Relaxed structures from a DFT study of Cr(acac)3 adsorbed on bare Cu(111)

They can include metastable forms and reference structures, such as a clean host or a free molecule. Learned potentials proposed many of the starting structures, and made any amorphous part.

A slab (C15CrCu108H21O6, net moment 3.2 μB), relaxed in vdW-DF2 with the first 54 atoms held:
151
Lattice="13.7917 0 0 -6.8958 11.9439 0 0 0 31.629" pbc="T T F"
Cu 3.065 0 5.271
Cu 7.662 0 5.271
Cu 12.259 0 5.271
Cu 0.766 1.327 5.271
Cu 5.363 1.327 5.271
Cu 9.961 1.327 5.271
Cu -1.533 2.655 5.271
Cu 3.065 2.655 5.271
Cu 7.662 2.655 5.271
Cu 0.767 3.981 5.271
Cu 5.363 3.981 5.271
Cu 9.961 3.981 5.271
Cu -1.533 5.308 5.271
Cu 3.065 5.308 5.271
Cu 7.662 5.308 5.271
Cu -3.831 6.636 5.271
Cu 0.766 6.636 5.271
Cu 5.363 6.636 5.271
Cu -1.533 7.963 5.271
Cu 3.065 7.963 5.271
Cu 7.662 7.963 5.271
Cu -3.831 9.289 5.271
Cu 0.767 9.289 5.271
Cu 5.363 9.289 5.271
Cu -6.13 10.617 5.271
Cu -1.533 10.617 5.271
Cu 3.065 10.617 5.271
Cu 1.533 0 7.439
Cu 6.13 0 7.439
Cu 10.726 0 7.439
Cu -0.766 1.327 7.439
Cu 3.831 1.327 7.439
Cu 8.428 1.327 7.439
Cu 1.533 2.655 7.439
Cu 6.13 2.655 7.439
Cu 10.726 2.655 7.439
Cu -0.766 3.981 7.439
Cu 3.831 3.981 7.439
Cu 8.428 3.981 7.439
Cu -3.065 5.308 7.439
Cu 1.533 5.308 7.439
Cu 6.13 5.308 7.439
Cu -0.767 6.636 7.439
Cu 3.831 6.636 7.439
Cu 8.428 6.636 7.439
Cu -3.065 7.963 7.439
Cu 1.533 7.963 7.439
Cu 6.13 7.963 7.439
Cu -5.363 9.289 7.439
Cu -0.767 9.289 7.439
Cu 3.831 9.289 7.439
Cu -3.065 10.617 7.439
Cu 1.533 10.617 7.439
Cu 6.13 10.617 7.439
Cu 2.279 1.294 9.58
Cu 6.883 1.299 9.58
Cu 11.477 1.302 9.579
Cu -0.013 2.628 9.578
Cu 4.585 2.626 9.586
Cu 9.175 2.651 9.645
Cu 2.289 3.951 9.575
Cu 6.888 3.964 9.622
Cu 11.457 3.953 9.618
Cu -0.006 5.279 9.57
Cu 4.593 5.273 9.59
Cu -2.317 6.61 9.573
Cu 2.285 6.615 9.576
Cu 6.896 6.588 9.617
Cu -0.017 7.937 9.586
Cu 4.585 7.938 9.578
Cu 9.172 7.94 9.573
Cu -2.32 9.26 9.583
Cu 2.28 9.262 9.585
Cu 6.875 9.265 9.582
Cu -4.617 10.588 9.586
Cu -0.02 10.583 9.583
Cu 4.579 10.59 9.585
Cu -2.313 11.922 9.59
Cu 2.275 11.915 9.573
Cu 6.88 11.916 9.587
Cu 9.174 5.262 9.662
Cu 9.939 1.246 11.695
Cu 3.02 2.605 11.728
Cu 12.281 2.579 11.717
Cu 0.749 3.941 11.735
Cu -1.503 5.311 11.685
Cu 3.033 5.272 11.702
Cu 0.757 6.604 11.749
Cu 5.321 6.616 11.723
Cu -3.835 6.665 11.708
Cu 3.039 7.926 11.75
Cu 7.636 7.947 11.729
Cu -1.56 10.572 11.734
Cu 3.042 10.561 11.747
Cu -3.859 11.901 11.744
Cu 0.74 11.874 11.732
Cu 5.342 11.891 11.749
Cu 0.75 1.276 11.757
Cu 5.324 1.276 11.758
Cu 7.576 2.575 11.778
Cu 5.32 3.917 11.767
Cu -1.545 7.94 11.757
Cu 0.744 9.244 11.758
Cu -3.857 9.269 11.756
Cu 5.338 9.253 11.753
Cu 7.635 10.579 11.756
Cu 9.943 3.947 11.857
Cu 7.617 5.272 11.857
O 10.588 3.954 13.87
O 7.786 4.901 14.134
H 10.538 0.83 14.605
Cr 6.705 3.257 14.632
O 4.975 4.278 14.609
H 7.098 7.454 14.646
H -2.503 11.206 14.597
H 2.295 4.354 14.721
H 2.94 5.987 14.671
O 8.362 2.176 14.784
C 10.712 4.766 14.834
O 5.621 1.615 14.922
H -1.004 5.296 14.927
C 8.381 5.768 14.937
C 8.477 0.959 15.192
C 6.041 0.442 15.28
C 2.85 5.098 15.302
C 9.726 5.714 15.27
C 7.393 0.089 15.426
C 9.901 0.494 15.427
C 7.496 6.87 15.485
C -1.947 11.367 15.526
H 3.074 11.355 15.526
C 4.228 4.556 15.622
C -1.732 4.763 15.552
H -1.38 3.736 15.655
H 0.723 11.021 15.732
H -1.549 10.412 15.869
H -3.723 6.448 15.989
H 6.639 6.441 16.009
H 2.287 5.347 16.201
H 8.036 7.539 16.155
H 10.277 0.962 16.343
H -2.654 11.759 16.261
H -1.773 5.245 16.529
O 6.842 3.576 16.617
C 4.623 4.405 16.969
C 5.887 3.964 17.395
H 3.911 4.689 17.73
C 6.226 3.934 18.875
H 7.096 4.569 19.058
H 6.502 2.917 19.162
H 5.396 4.272 19.494

The free adsorbate (C15CrH21O6, net moment 3 μB), relaxed in rev-vdW-DF2:
43
C15CrH21O6
Cr -0.005 0.003 -0.005
C 0.712 3.509 -2.315
C 0.164 2.151 -1.964
O 0.489 1.721 -0.803
C -0.638 1.458 -2.885
C -1.191 0.188 -2.658
C -2.048 -0.459 -3.714
O -1.032 -0.503 -1.593
H 0.382 4.24 -1.563
H 0.396 3.843 -3.31
H 1.81 3.477 -2.272
H -0.846 1.939 -3.839
H -3.045 -0.661 -3.297
H -2.148 0.163 -4.61
H -1.613 -1.431 -3.99
C 1.674 1.291 3.691
C 0.632 1.076 2.625
O 1.044 0.457 1.584
C -0.677 1.545 2.819
C -1.718 1.404 1.888
C -3.088 1.94 2.204
O -1.609 0.838 0.745
H 2.51 1.868 3.268
H 1.276 1.817 4.566
H 2.081 0.319 4.003
H -0.9 2.054 3.755
H -3.131 2.429 3.184
H -3.388 2.657 1.425
H -3.814 1.114 2.177
C -0.512 -3.938 1.528
C 0.122 -2.799 0.774
O -0.509 -1.688 0.842
C 1.318 -3.005 0.068
C 1.984 -2.015 -0.673
C 3.266 -2.346 -1.388
O 1.588 -0.805 -0.804
H -0.615 -3.66 2.587
H -1.527 -4.107 1.14
H 0.066 -4.865 1.45
H 1.758 -4 0.094
H 3.557 -3.396 -1.263
H 4.069 -1.698 -1.008
H 3.154 -2.123 -2.46

The free adsorbate (C15CrH21O6, net moment 3 μB), relaxed in vdW-DF2:
43
C15CrH21O6
Cr -0.005 0.003 -0.006
C 0.711 3.545 -2.367
C 0.162 2.177 -2.004
O 0.496 1.752 -0.836
C -0.646 1.477 -2.921
C -1.207 0.205 -2.7
C -2.07 -0.44 -3.77
O -1.054 -0.498 -1.633
H 0.379 4.275 -1.626
H 0.396 3.868 -3.358
H 1.803 3.516 -2.326
H -0.853 1.955 -3.868
H -3.062 -0.639 -3.359
H -2.166 0.185 -4.656
H -1.637 -1.403 -4.051
C 1.677 1.326 3.743
C 0.632 1.102 2.665
O 1.055 0.477 1.622
C -0.685 1.566 2.854
C -1.735 1.423 1.927
C -3.115 1.963 2.256
O -1.637 0.854 0.777
H 2.507 1.9 3.326
H 1.274 1.852 4.607
H 2.079 0.361 4.062
H -0.906 2.071 3.784
H -3.149 2.445 3.232
H -3.416 2.68 1.488
H -3.836 1.143 2.233
C -0.502 -4 1.532
C 0.132 -2.845 0.776
O -0.51 -1.732 0.851
C 1.333 -3.044 0.068
C 2.009 -2.055 -0.673
C 3.304 -2.398 -1.389
O 1.622 -0.836 -0.81
H -0.6 -3.731 2.586
H -1.51 -4.17 1.147
H 0.077 -4.918 1.446
H 1.769 -4.032 0.094
H 3.586 -3.441 -1.257
H 4.103 -1.756 -1.012
H 3.194 -2.185 -2.455
